Relaxed point defects in ZnAl2GeN4 (I-42m)

Each is one defect in a periodic cell, named by the atoms that it adds and removes. Nearby atoms may have rearranged, and its site needn't be the most stable one. Unless it was free, the lattice is the bulk crystal's, which may come from another functional.

Mn in place of one Zn atom (Al20Ge10MnN40Zn9, charge -1, atomic moments summing to 3.9 μB), loosely relaxed in r2SCAN:
80
Lattice="-4.4616 0 8.7248 -8.9233 4.4616 0 -6.6925 -6.6925 -4.3624" pbc="T T T"
N -7.901 -5.44 -3.187
N -9.986 -3.399 -3.221
Al -11.142 -4.471 -2.182
Al -6.69 -4.45 -2.171
Al -13.369 -2.232 -2.175
Al -8.926 -2.234 -2.182
Al -11.155 0.018 -2.165
N -10.086 -5.665 -1.165
N -10.106 -1.186 -1.15
N -5.647 -1.187 -1.15
N -12.184 -3.282 -1.142
N -7.74 -3.268 -1.136
N -14.569 -1.188 -1.14
N -12.18 1.207 -1.118
N -7.733 1.185 -1.149
Zn -8.923 -4.475 -0.009
Ge -15.618 -2.235 0.016
Ge -11.146 -2.234 0.005
Ge -6.687 -2.229 0.008
Zn -13.373 0.013 -0.007
Zn -8.919 -0.009 -0.007
Zn -4.461 -0.008 -0.004
Ge -6.668 2.225 0.002
Ge -11.09 2.292 0.043
Mn -9.021 4.362 0.079
N -14.558 -3.285 1.149
N -10.098 -3.282 1.149
N -12.208 -1.192 1.142
N -10.103 1.13 1.144
N -5.627 1.168 1.145
N -5.649 -3.289 1.151
N -16.664 -1.179 1.157
N -7.736 -1.184 1.151
N -3.325 -1.189 1.151
N -7.67 3.25 1.173
Al -2.182 -0.042 2.131
Al -8.964 2.277 2.127
Al -11.149 -4.471 2.187
Al -17.855 -2.229 2.188
Al -13.383 -2.237 2.176
Al -8.921 -2.233 2.184
Al -4.477 -2.234 2.184
Al -15.621 -0.001 2.187
Al -11.159 -0.015 2.176
Al -6.697 0.008 2.183
N -9.971 -5.51 3.221
N -16.792 -3.416 3.205
N -12.333 -3.41 3.21
N -7.874 -3.412 3.223
N -14.433 -1.055 3.21
N -9.978 -1.057 3.217
N -5.518 -1.047 3.224
N -12.34 1.04 3.214
N -7.898 1.064 3.194
N -9.972 3.409 3.258
Ge -8.93 0.009 4.344
Zn -6.699 2.23 4.339
Ge -8.93 -4.466 4.366
Ge -13.388 -4.443 4.362
Zn -15.628 -2.224 4.364
Zn -11.149 -2.239 4.37
Zn -6.694 -2.228 4.372
Ge -13.385 -0.012 4.357
Ge -4.451 0.002 4.351
Zn -11.154 2.228 4.367
N -9.96 -3.409 5.522
N -12.335 -1.053 5.508
N -16.794 -1.035 5.518
N -7.89 -1.038 5.494
N -14.428 1.032 5.498
N -9.972 1.041 5.51
N -5.503 1.06 5.489
N -12.332 3.415 5.502
Al -11.152 -0.005 6.543
Al -6.693 0.008 6.513
Al -13.38 2.225 6.519
Al -8.921 2.228 6.537
Al -8.903 -2.228 6.556
N -5.677 -1.216 7.472
N -7.734 1.185 7.574

Mn in place of one Zn atom (Al20Ge10MnN40Zn9, atomic moments summing to 4.5 μB), relaxed in r2SCAN:
80
Lattice="-4.4616 0 8.7248 -8.9233 4.4616 0 -6.6925 -6.6925 -4.3624" pbc="T T T"
N -7.897 -5.489 -3.197
N -9.978 -3.408 -3.215
Al -11.152 -4.462 -2.178
Al -6.693 -4.456 -2.176
Al -13.378 -2.233 -2.177
Al -8.924 -2.23 -2.181
Al -11.155 -0.002 -2.183
N -10.109 -5.646 -1.14
N -12.197 -3.279 -1.141
N -7.74 -3.272 -1.143
N -14.569 -1.187 -1.149
N -10.107 -1.182 -1.147
N -5.644 -1.184 -1.147
N -12.209 1.174 -1.149
N -7.737 1.182 -1.148
Zn -8.921 -4.461 -0.001
Ge -15.613 -2.235 -0.002
Ge -11.151 -2.228 0.001
Ge -6.69 -2.228 0.002
Zn -13.388 -0.004 0.001
Zn -8.922 -0.001 -0.005
Zn -4.457 -0.006 0
Ge -11.162 2.219 -0.001
Ge -6.68 2.219 0.001
Mn -8.922 4.458 0.001
N -14.565 -3.282 1.144
N -10.102 -3.274 1.143
N -5.642 -3.278 1.145
N -16.656 -1.184 1.141
N -12.202 -1.184 1.146
N -7.738 -1.181 1.145
N -3.276 -1.189 1.148
N -10.105 1.179 1.145
N -5.633 1.174 1.149
N -7.717 3.252 1.165
Al -11.153 -4.455 2.175
Al -17.838 -2.23 2.175
Al -13.384 -2.232 2.179
Al -8.92 -2.229 2.18
Al -4.462 -2.232 2.183
Al -15.613 0 2.178
Al -11.154 -0.003 2.181
Al -6.69 -0.002 2.182
Al -2.236 -0.002 2.188
Al -8.922 2.221 2.187
N -9.949 -5.489 3.196
N -16.798 -3.418 3.214
N -12.34 -3.415 3.215
N -7.868 -3.409 3.212
N -14.432 -1.049 3.213
N -9.972 -1.049 3.215
N -5.506 -1.047 3.218
N -12.337 1.045 3.215
N -7.873 1.04 3.221
N -9.97 3.411 3.215
Ge -13.394 -4.454 4.364
Ge -8.915 -4.453 4.36
Zn -15.618 -2.23 4.358
Zn -11.155 -2.232 4.361
Zn -6.689 -2.229 4.359
Ge -13.384 -0.004 4.36
Ge -8.925 -0.004 4.362
Ge -4.461 -0.002 4.366
Zn -11.155 2.228 4.362
Zn -6.688 2.226 4.361
N -9.971 -3.416 5.507
N -7.879 -1.052 5.506
N -16.799 -1.048 5.506
N -12.336 -1.05 5.507
N -14.433 1.04 5.503
N -9.971 1.045 5.508
N -5.508 1.044 5.513
N -12.335 3.412 5.511
Al -8.925 -2.233 6.543
Al -11.153 -0.003 6.542
Al -6.7 -0.002 6.539
Al -13.386 2.221 6.536
Al -8.922 2.229 6.54
N -5.666 -1.208 7.559
N -7.74 1.184 7.578

Mn in place of one Zn atom (Al20Ge10MnN40Zn9, charge +2, atomic moments summing to 2.9 μB), loosely relaxed in r2SCAN:
80
Lattice="-4.4616 0 8.7248 -8.9233 4.4616 0 -6.6925 -6.6925 -4.3624" pbc="T T T"
N -7.851 -5.578 -3.329
N -9.959 -3.434 -3.212
Al -11.155 -4.467 -2.181
Al -6.668 -4.454 -2.173
Al -13.347 -2.206 -2.158
Al -8.918 -2.236 -2.184
Al -11.123 0.002 -2.16
N -10.103 -5.65 -1.157
N -7.745 -3.304 -1.163
N -14.565 -1.186 -1.153
N -12.172 1.213 -1.151
N -12.199 -3.287 -1.15
N -10.097 -1.2 -1.135
N -5.653 -1.189 -1.147
N -7.737 1.183 -1.144
Zn -13.383 -4.459 -0.003
Zn -8.925 -4.469 -0.004
Ge -15.615 -2.228 0.003
Ge -11.149 -2.242 0.009
Ge -6.696 -2.246 -0.006
Zn -13.377 0.005 0.006
Zn -8.916 -0.015 0.001
Zn -4.482 -0.004 -0.007
Ge -6.651 2.209 -0.038
Mn -8.923 4.457 0.017
Ge -11.182 2.222 0.052
N -14.562 -3.272 1.14
N -5.649 -3.291 1.141
N -12.193 -1.182 1.14
N -7.742 -1.203 1.143
N -10.097 1.186 1.146
N -5.657 1.191 1.15
N -7.75 3.35 1.051
N -10.105 -3.307 1.161
N -16.676 -1.187 1.153
N -3.305 -1.181 1.152
Al -11.187 -4.455 2.174
Al -17.819 -2.267 2.168
Al -13.385 -2.214 2.175
Al -8.929 -2.239 2.181
Al -4.483 -2.242 2.188
Al -15.613 -0.011 2.179
Al -11.153 -0.005 2.188
Al -6.702 -0.009 2.173
Al -2.261 -0.03 2.193
Al -8.938 2.225 2.192
N -16.776 -3.414 3.213
N -12.34 -3.41 3.216
N -7.9 -3.45 3.214
N -9.965 -1.051 3.216
N -14.43 -1.041 3.225
N -5.52 -1.049 3.216
N -12.339 1.051 3.215
N -7.871 1.061 3.202
N -9.967 3.424 3.205
N -10.019 -5.601 3.321
Ge -13.426 -4.439 4.316
Ge -8.89 -4.453 4.418
Zn -15.596 -2.228 4.36
Zn -11.155 -2.22 4.363
Zn -6.698 -2.235 4.354
Ge -13.38 0.008 4.367
Ge -8.924 0.005 4.353
Ge -4.465 -0.005 4.353
Zn -11.156 2.224 4.355
N -9.967 -3.414 5.513
N -16.767 -1.047 5.527
N -12.341 -1.048 5.508
N -7.866 -1.046 5.504
N -9.972 1.047 5.499
N -5.506 1.041 5.509
N -14.431 1.069 5.524
N -12.337 3.421 5.511
Al -8.922 -2.214 6.545
Al -11.153 -0.009 6.534
Al -6.722 0.035 6.522
Al -13.352 2.224 6.534
Al -8.924 2.234 6.516
N -7.764 1.184 7.568
N -5.606 -1.087 7.67

Mn in place of one Zn atom (Al40Ge20MnN80Zn19, charge +3, atomic moments summing to 1.9 μB), relaxed in r2SCAN:
160
Lattice="8.9233 4.4616 -8.7248 4.4616 -8.9233 -8.7248 -4.4616 8.9233 -8.7248" pbc="T T T"
N 7.882 3.423 -22.943
Zn 6.681 2.225 -21.785
Zn 6.691 6.69 -21.793
N 7.884 1.055 -20.662
N 5.502 3.414 -20.656
N 7.87 5.512 -20.653
N 5.503 7.875 -20.664
Al 6.699 0.004 -19.629
Al 4.465 2.219 -19.629
Al 8.929 2.235 -19.616
Al 6.69 4.459 -19.616
Al 4.457 6.689 -19.628
Al 6.698 8.905 -19.641
N 7.746 -1.181 -18.591
N 5.647 1.183 -18.595
N 10.119 1.185 -18.587
N 3.241 3.242 -18.603
N 7.743 3.278 -18.593
N 5.634 5.641 -18.591
N 5.637 10.101 -18.598
Ge 11.13 -2.2 -17.51
Zn 4.49 -0.002 -17.453
Zn 8.932 0.003 -17.454
Ge 6.704 2.228 -17.451
Ge 6.694 -2.228 -17.448
Mn 0.002 0.003 -17.449
Ge 2.262 2.26 -17.385
Zn 4.464 4.459 -17.441
Ge 2.233 6.695 -17.449
Ge 6.689 6.686 -17.446
Zn 4.459 8.899 -17.445
N 12.315 -3.387 -16.421
N 1.074 -1.069 -16.421
N 7.744 -3.272 -16.301
N 5.645 -1.183 -16.301
N 10.149 -1.22 -16.293
N 3.289 1.176 -16.298
N 7.749 1.173 -16.305
N 1.183 3.286 -16.292
N 5.646 3.271 -16.309
N 3.28 5.644 -16.305
N 7.739 5.647 -16.304
N 5.644 7.743 -16.302
N 3.283 10.103 -16.293
Al 4.465 -2.216 -15.263
Al 8.924 -2.24 -15.262
Al 6.701 -0.004 -15.269
Al 4.485 2.237 -15.256
Al 8.931 2.229 -15.281
Al 6.696 4.461 -15.28
Al 4.465 6.691 -15.267
Al 6.68 8.924 -15.267
Al 11.13 -4.507 -15.225
Al 2.259 0.051 -15.224
Al 0.052 2.256 -15.224
Al 2.246 4.481 -15.25
Al 2.22 8.909 -15.25
Al 4.414 11.133 -15.224
N 5.503 -3.408 -14.232
N 9.989 -3.415 -14.238
N 3.399 -1.042 -14.238
N 7.885 -1.048 -14.231
N 1.046 1.044 -14.218
N 5.514 1.042 -14.232
N 9.975 1.041 -14.241
N -1.046 3.394 -14.24
N 3.422 3.41 -14.227
N 7.878 3.41 -14.243
N 1.045 5.511 -14.231
N 5.515 5.506 -14.235
N 3.421 7.88 -14.231
N 1.043 9.98 -14.227
N 5.511 9.995 -14.241
Ge 4.458 -4.456 -13.092
Ge 8.923 -4.465 -13.08
Zn 2.235 -2.224 -13.068
Zn 6.694 -2.228 -13.086
Ge 0.002 0.003 -13.051
Ge 4.466 0.008 -13.08
Ge 8.931 -0.001 -13.092
Zn 2.246 2.243 -13.06
Zn 6.699 2.231 -13.104
Ge 0.007 4.459 -13.083
Ge 4.468 4.468 -13.088
Zn 2.233 6.695 -13.085
Zn 6.686 6.707 -13.111
Ge -0.003 8.921 -13.088
Ge 4.459 8.931 -13.083
N 7.884 5.508 -11.953
N 5.508 -5.523 -11.934
N 3.424 -3.409 -11.94
N 7.874 -3.419 -11.94
N 1.057 -1.045 -11.929
N 5.514 -1.038 -11.94
N 3.426 1.053 -11.931
N 7.881 1.067 -11.934
N 1.044 3.413 -11.936
N 5.534 3.416 -11.931
N -1.052 5.506 -11.945
N 3.418 5.507 -11.94
N 1.049 7.883 -11.94
N 5.518 7.884 -11.945
N -1.068 9.974 -11.931
Al 4.416 -6.664 -10.947
Al 6.682 -4.457 -10.91
Al 2.23 -4.438 -10.915
Al 4.47 -2.222 -10.903
Al 2.237 0.008 -10.892
Al 6.706 0.001 -10.91
Al -0.002 2.232 -10.891
Al 4.462 2.248 -10.905
Al 8.973 2.208 -10.947
Al 2.229 4.463 -10.904
Al 6.672 4.514 -10.947
Al 0.019 6.682 -10.922
Al 4.447 6.707 -10.922
Al -2.206 8.876 -10.947
N 3.29 -5.635 -9.873
N 5.649 -3.278 -9.871
N 3.293 -1.174 -9.867
N 7.739 -1.179 -9.871
N 1.185 1.189 -9.868
N 5.687 1.225 -9.878
N -1.192 3.282 -9.863
N 3.281 3.284 -9.87
N 1.182 5.648 -9.866
N 5.641 5.645 -9.879
N -1.176 7.745 -9.88
N 5.537 -7.849 -9.75
N 7.853 3.392 -9.75
Ge -2.203 6.667 -8.786
Zn 4.468 -4.433 -8.719
Ge 2.239 -2.219 -8.721
Zn 0.002 0.002 -8.724
Zn 4.462 0.009 -8.718
Ge 2.224 2.239 -8.726
Ge 6.666 2.207 -8.661
Zn -0.004 4.463 -8.729
Zn 4.438 4.469 -8.727
N 3.284 -3.276 -7.577
N 1.188 -1.18 -7.58
N 5.648 -1.177 -7.581
N 3.282 1.196 -7.584
N 1.179 3.294 -7.58
N 5.639 3.291 -7.574
N -1.221 5.687 -7.569
Al 2.232 0.006 -6.556
Al -0.003 2.238 -6.556
Al 2.247 -4.457 -6.542
Al 4.463 -2.224 -6.543
Al 4.443 2.23 -6.531
Al 2.227 4.471 -6.544
N 3.412 -1.039 -5.51
N 1.05 1.058 -5.518
N -1.048 3.426 -5.515
N 3.413 3.425 -5.508
Zn 2.242 -2.242 -4.387
Ge 0.003 0.003 -4.397
Zn 2.229 2.236 -4.38
N 1.044 -1.042 -3.229

Mn in place of one Zn atom (Al40Ge20MnN80Zn19, charge +1, atomic moments summing to 3.7 μB), relaxed in r2SCAN:
160
Lattice="8.9233 4.4616 -8.7248 4.4616 -8.9233 -8.7248 -4.4616 8.9233 -8.7248" pbc="T T T"
N 7.874 3.417 -22.941
Zn 6.684 2.227 -21.799
Zn 6.689 6.693 -21.795
N 7.878 1.048 -20.664
N 5.504 3.413 -20.655
N 7.874 5.51 -20.654
N 5.505 7.882 -20.657
Al 6.694 -0.001 -19.632
Al 4.464 2.22 -19.632
Al 8.926 2.228 -19.624
Al 6.691 4.459 -19.622
Al 4.46 6.693 -19.624
N 7.74 -1.183 -18.594
N 5.647 1.181 -18.596
N 10.113 1.179 -18.593
N 3.26 3.253 -18.597
N 7.742 3.275 -18.593
N 5.641 5.643 -18.591
N 5.645 10.129 -18.594
Ge 11.138 -2.242 -17.461
Zn 4.466 8.929 -17.452
Ge 6.693 -2.23 -17.446
Zn 4.477 -0.003 -17.448
Zn 8.931 -0.005 -17.449
Ge 2.243 2.215 -17.432
Ge 6.697 2.226 -17.449
Zn 4.459 4.453 -17.449
Ge 6.69 6.695 -17.449
N 7.739 -3.275 -16.296
N 12.199 -3.338 -16.307
N 5.648 -1.185 -16.297
N 10.119 -1.204 -16.297
N 1.187 -1.122 -16.307
N 3.292 1.178 -16.295
N 7.744 1.177 -16.304
N 1.176 3.256 -16.307
N 5.648 3.276 -16.306
N 3.276 5.641 -16.306
N 7.739 5.65 -16.305
N 5.644 7.748 -16.305
N 3.287 10.13 -16.306
Al 4.467 -2.224 -15.256
Al 8.92 -2.235 -15.256
Al 6.697 -0.001 -15.264
Al 4.476 2.234 -15.262
Al 8.927 2.227 -15.274
Al 2.23 4.457 -15.273
Al 6.694 4.464 -15.275
Al 4.46 6.696 -15.275
Al 2.234 8.93 -15.273
Al 11.127 -4.479 -15.228
Al 2.26 0.02 -15.229
Al 0.008 2.221 -15.247
Al 4.456 11.167 -15.248
N 5.509 -3.413 -14.225
N 9.964 -3.414 -14.216
N 3.423 -1.045 -14.216
N 7.878 -1.046 -14.224
N 1.051 1.046 -14.216
N 5.514 1.046 -14.229
N 9.973 1.041 -14.239
N -1.049 3.4 -14.236
N 3.414 3.412 -14.238
N 7.877 3.413 -14.242
N 1.046 5.502 -14.241
N 5.508 5.512 -14.241
N 3.417 7.885 -14.241
N 1.049 9.974 -14.238
N 5.513 9.987 -14.235
Ge 4.461 -4.464 -13.084
Ge 8.914 -4.465 -13.072
Zn 2.237 -2.229 -13.071
Zn 6.693 -2.23 -13.077
Ge 0.001 0.001 -13.065
Ge 4.473 0.005 -13.071
Ge 8.926 0.004 -13.084
Zn 2.242 2.236 -13.075
Zn 6.694 2.235 -13.095
Ge 0.003 4.457 -13.09
Ge 4.458 4.469 -13.097
Zn 2.231 6.694 -13.101
Zn 6.687 6.706 -13.103
Ge 0.006 8.919 -13.097
Ge 4.462 8.93 -13.09
N 5.506 3.418 -11.95
N 7.873 5.511 -11.96
N -1.043 9.969 -11.951
N 5.508 -5.521 -11.935
N 3.42 -3.418 -11.932
N 7.87 -3.418 -11.927
N 1.051 -1.047 -11.93
N 5.517 -1.042 -11.926
N 3.421 1.051 -11.93
N 7.879 1.062 -11.934
N 1.048 3.415 -11.94
N -1.045 5.507 -11.945
N 3.411 5.511 -11.949
N 1.052 7.876 -11.948
N 5.508 7.88 -11.945
Al 4.45 -6.701 -10.926
Al 2.232 -4.465 -10.905
Al 6.684 -4.466 -10.9
Al 4.465 -2.229 -10.899
Al 2.234 0.005 -10.897
Al 6.703 0.007 -10.9
Al -0.001 2.236 -10.9
Al 4.462 2.244 -10.906
Al 8.937 2.241 -10.925
Al -2.23 4.467 -10.905
Al 2.231 4.465 -10.907
Al 6.666 4.49 -10.942
Al 0.014 6.687 -10.916
Al 4.449 6.7 -10.916
Al -2.203 8.897 -10.942
N 5.64 -7.806 -9.868
N 3.28 -5.666 -9.869
N 5.645 -3.282 -9.865
N 3.284 -1.179 -9.866
N 7.742 -1.178 -9.866
N 1.183 1.188 -9.868
N 5.666 1.21 -9.872
N -1.187 3.285 -9.868
N 3.278 3.283 -9.871
N 7.746 3.347 -9.867
N 1.185 5.646 -9.869
N 5.631 5.646 -9.879
N -1.168 7.741 -9.879
Zn 4.459 -4.465 -8.728
Ge 2.236 -2.231 -8.724
Ge 6.693 -2.23 -8.724
Zn 0.001 0.001 -8.724
Zn 4.465 0.011 -8.724
Ge 2.228 2.238 -8.724
Ge 6.682 2.249 -8.707
Zn -0.005 4.469 -8.724
Zn 4.447 4.467 -8.722
Ge -2.214 6.705 -8.736
N 3.281 -3.284 -7.58
N 1.186 -1.186 -7.581
N 5.649 -1.177 -7.582
N 3.277 1.188 -7.581
N 1.18 3.287 -7.579
N 5.634 3.286 -7.569
N -1.194 5.668 -7.572
Al 4.465 -2.231 -6.55
Al 2.237 -4.466 -6.544
Al 2.232 -0.001 -6.55
Al -0.002 2.237 -6.549
Al 4.45 2.23 -6.537
Al -2.235 4.468 -6.545
Al 2.228 4.465 -6.539
N 3.417 -1.048 -5.517
N 1.048 1.051 -5.518
N -1.048 3.423 -5.514
N 3.412 3.418 -5.504
Zn 2.239 -2.241 -4.378
Ge 0.001 0.001 -4.382
Zn 2.231 2.228 -4.37
N 1.052 -1.047 -3.235
Mn 0 0.002 -0.001

Mn in place of one Zn atom (Al20Ge10MnN40Zn9, charge +3, atomic moments summing to 2 μB), loosely relaxed in HSE06:
80
Lattice="-4.4616 0 8.7248 -8.9233 4.4616 0 -6.6925 -6.6925 -4.3624" pbc="T T T"
Mn -15.613 -2.23 -4.36
N -7.759 -5.622 -3.342
N -9.923 -3.468 -3.214
Al -11.158 -4.464 -2.188
Al -8.907 -2.238 -2.182
Al -11.116 0.005 -2.164
Al -6.631 -4.436 -2.142
Al -13.354 -2.176 -2.139
N -10.101 -5.652 -1.173
N -12.207 -3.279 -1.166
N -7.734 -3.304 -1.16
N -7.745 1.177 -1.152
N -14.567 -1.185 -1.125
N -10.103 -1.21 -1.145
N -5.656 -1.192 -1.136
N -12.146 1.234 -1.15
Ge -6.674 2.206 -0.071
Zn -13.394 -4.451 -0.012
Zn -8.925 -4.468 -0.007
Ge -15.617 -2.228 0.022
Ge -11.153 -2.24 -0.002
Ge -6.697 -2.245 0.001
Zn -13.364 0.014 0.022
Zn -8.922 -0.028 0.001
Zn -4.493 0.003 -0.001
Ge -11.177 2.21 0.075
N -7.851 3.396 1.021
N -14.567 -3.269 1.149
N -10.113 -3.304 1.147
N -5.656 -3.288 1.143
N -12.186 -1.192 1.137
N -7.744 -1.209 1.142
N -3.295 -1.178 1.147
N -5.7 1.229 1.147
N -16.683 -1.191 1.161
N -10.103 1.177 1.151
Al -11.205 -4.438 2.144
Al -17.824 -2.284 2.147
Al -13.386 -2.209 2.175
Al -8.936 -2.24 2.177
Al -4.486 -2.245 2.189
Al -2.257 -0.054 2.213
Al -15.615 -0.014 2.184
Al -11.156 -0.019 2.197
Al -6.717 -0.008 2.171
Al -8.978 2.208 2.219
N -7.923 -3.467 3.212
N -16.791 -3.412 3.22
N -12.332 -3.41 3.214
N -14.429 -1.042 3.23
N -9.955 -1.049 3.225
N -5.521 -1.039 3.205
N -12.343 1.043 3.214
N -7.883 1.063 3.202
N -9.963 3.428 3.228
N -10.079 -5.621 3.348
Ge -13.405 -4.438 4.293
Zn -6.699 -2.235 4.345
Ge -4.465 -0.005 4.333
Ge -8.889 -4.438 4.437
Zn -15.586 -2.235 4.365
Zn -11.149 -2.213 4.367
Ge -13.38 0.004 4.363
Ge -8.92 0.004 4.358
Zn -11.155 2.208 4.358
N -9.955 -3.406 5.523
N -16.777 -1.048 5.522
N -12.346 -1.046 5.505
N -7.854 -1.039 5.51
N -9.963 1.038 5.507
N -5.498 1.043 5.488
N -14.429 1.068 5.514
N -12.345 3.425 5.492
Al -11.151 -0.02 6.531
Al -6.712 0.055 6.502
Al -13.333 2.208 6.503
Al -8.922 2.23 6.521
Al -8.911 -2.199 6.556
N -7.746 1.179 7.578
N -5.531 -1.067 7.707

Mn in place of one Zn atom (Al20Ge10MnN40Zn9, charge +2, atomic moments summing to 2.9 μB), relaxed in HSE06:
80
Lattice="-4.4616 0 8.7248 -8.9233 4.4616 0 -6.6925 -6.6925 -4.3624" pbc="T T T"
Mn -15.61 -2.233 -4.341
N -7.856 -5.578 -3.334
N -9.952 -3.44 -3.212
Al -11.156 -4.467 -2.181
Al -6.669 -4.452 -2.175
Al -13.347 -2.208 -2.158
Al -8.917 -2.235 -2.182
Al -11.12 0.004 -2.161
N -10.109 -5.653 -1.154
N -7.74 -3.302 -1.161
N -14.572 -1.19 -1.154
N -12.166 1.219 -1.151
N -12.196 -3.282 -1.147
N -10.101 -1.202 -1.133
N -5.66 -1.195 -1.146
N -7.733 1.188 -1.144
Zn -13.386 -4.458 -0.004
Zn -8.927 -4.469 -0.002
Ge -15.615 -2.228 0.001
Ge -11.148 -2.242 0.006
Ge -6.699 -2.245 -0.006
Zn -13.375 0.003 0.004
Zn -8.916 -0.014 0.004
Zn -4.485 -0.005 -0.008
Ge -6.653 2.21 -0.039
Ge -11.182 2.221 0.052
N -7.744 3.344 1.047
N -14.568 -3.266 1.138
N -5.656 -3.288 1.137
N -12.189 -1.189 1.139
N -7.739 -1.207 1.143
N -10.104 1.191 1.146
N -5.664 1.196 1.148
N -10.113 -3.303 1.161
N -16.67 -1.192 1.151
N -3.3 -1.186 1.15
Al -11.189 -4.455 2.174
Al -17.817 -2.27 2.164
Al -13.385 -2.215 2.176
Al -8.931 -2.238 2.181
Al -4.484 -2.244 2.187
Al -15.613 -0.012 2.182
Al -11.154 -0.007 2.188
Al -6.702 -0.01 2.174
Al -2.265 -0.029 2.195
Al -8.937 2.223 2.189
N -7.907 -3.454 3.215
N -16.78 -3.418 3.214
N -12.345 -3.416 3.218
N -14.426 -1.038 3.226
N -9.961 -1.046 3.218
N -5.516 -1.046 3.217
N -12.344 1.045 3.215
N -7.877 1.058 3.202
N -9.96 3.431 3.201
N -10.013 -5.599 3.326
Ge -13.425 -4.441 4.317
Ge -8.887 -4.451 4.421
Zn -15.594 -2.229 4.363
Zn -11.156 -2.22 4.362
Zn -6.697 -2.235 4.358
Ge -13.382 0.007 4.366
Ge -8.922 0.005 4.352
Ge -4.466 -0.005 4.352
Zn -11.154 2.224 4.35
N -9.963 -3.418 5.512
N -16.772 -1.043 5.528
N -12.347 -1.044 5.506
N -7.871 -1.04 5.505
N -9.967 1.043 5.496
N -5.501 1.037 5.508
N -14.422 1.068 5.524
N -12.341 3.425 5.507
Al -8.922 -2.213 6.546
Al -11.153 -0.008 6.533
Al -6.721 0.036 6.521
Al -13.349 2.227 6.535
Al -8.924 2.232 6.517
N -7.759 1.186 7.57
N -5.605 -1.083 7.681

Mn in place of one Zn atom (Al20Ge10MnN40Zn9, charge +1, atomic moments summing to 3.7 μB), loosely relaxed in HSE06:
80
Lattice="-4.4616 0 8.7248 -8.9233 4.4616 0 -6.6925 -6.6925 -4.3624" pbc="T T T"
N -7.875 -5.565 -3.228
N -9.953 -3.436 -3.212
Al -11.154 -4.464 -2.176
Al -6.685 -4.467 -2.162
Al -13.353 -2.214 -2.15
Al -8.918 -2.232 -2.182
Al -11.137 0.003 -2.175
N -12.179 1.208 -1.152
N -10.118 -5.652 -1.141
N -12.187 -3.277 -1.138
N -7.738 -3.285 -1.15
N -14.562 -1.186 -1.137
N -10.104 -1.192 -1.139
N -5.657 -1.192 -1.147
N -7.739 1.207 -1.141
Zn -13.385 -4.459 -0.006
Zn -8.923 -4.467 -0.002
Ge -15.604 -2.231 0.005
Ge -11.145 -2.234 0.007
Ge -6.695 -2.238 -0.002
Zn -13.372 0.006 0.008
Zn -8.92 0.001 0
Zn -4.48 -0.001 -0.002
Ge -11.169 2.242 0.015
Ge -6.676 2.239 -0.011
N -14.564 -3.275 1.147
N -5.651 -3.28 1.142
N -16.654 -1.19 1.14
N -12.188 -1.189 1.146
N -7.739 -1.196 1.142
N -3.287 -1.183 1.149
N -10.103 1.209 1.14
N -7.734 3.332 1.136
N -10.106 -3.288 1.151
N -5.663 1.2 1.15
Al -17.82 -2.254 2.149
Al -11.165 -4.467 2.162
Al -13.375 -2.232 2.185
Al -8.927 -2.235 2.182
Al -4.474 -2.237 2.182
Al -15.61 -0.01 2.178
Al -11.151 0.004 2.178
Al -6.701 -0.004 2.177
Al -2.255 -0.02 2.211
Al -8.927 2.237 2.198
N -9.977 -5.575 3.227
N -16.793 -3.416 3.215
N -12.336 -3.439 3.224
N -7.896 -3.445 3.211
N -14.422 -1.046 3.22
N -9.968 -1.044 3.213
N -5.515 -1.046 3.215
N -12.342 1.045 3.213
N -7.881 1.048 3.213
N -9.962 3.423 3.225
Ge -13.4 -4.47 4.352
Ge -8.906 -4.475 4.379
Zn -15.598 -2.236 4.362
Zn -11.154 -2.231 4.362
Zn -6.701 -2.238 4.354
Ge -13.38 0.001 4.36
Ge -8.931 0.002 4.355
Ge -4.471 -0.005 4.356
Zn -11.153 2.221 4.357
N -9.97 -3.441 5.503
N -16.785 -1.047 5.515
N -12.341 -1.042 5.507
N -7.887 -1.049 5.495
N -9.966 1.044 5.507
N -5.51 1.038 5.501
N -14.427 1.051 5.507
N -12.34 3.42 5.497
Al -8.932 -2.23 6.537
Al -11.157 0.003 6.544
Al -6.724 0.019 6.512
Al -13.373 2.233 6.522
Al -8.921 2.231 6.536
N -5.639 -1.12 7.588
N -7.746 1.182 7.579
Mn -4.461 -0.001 8.72
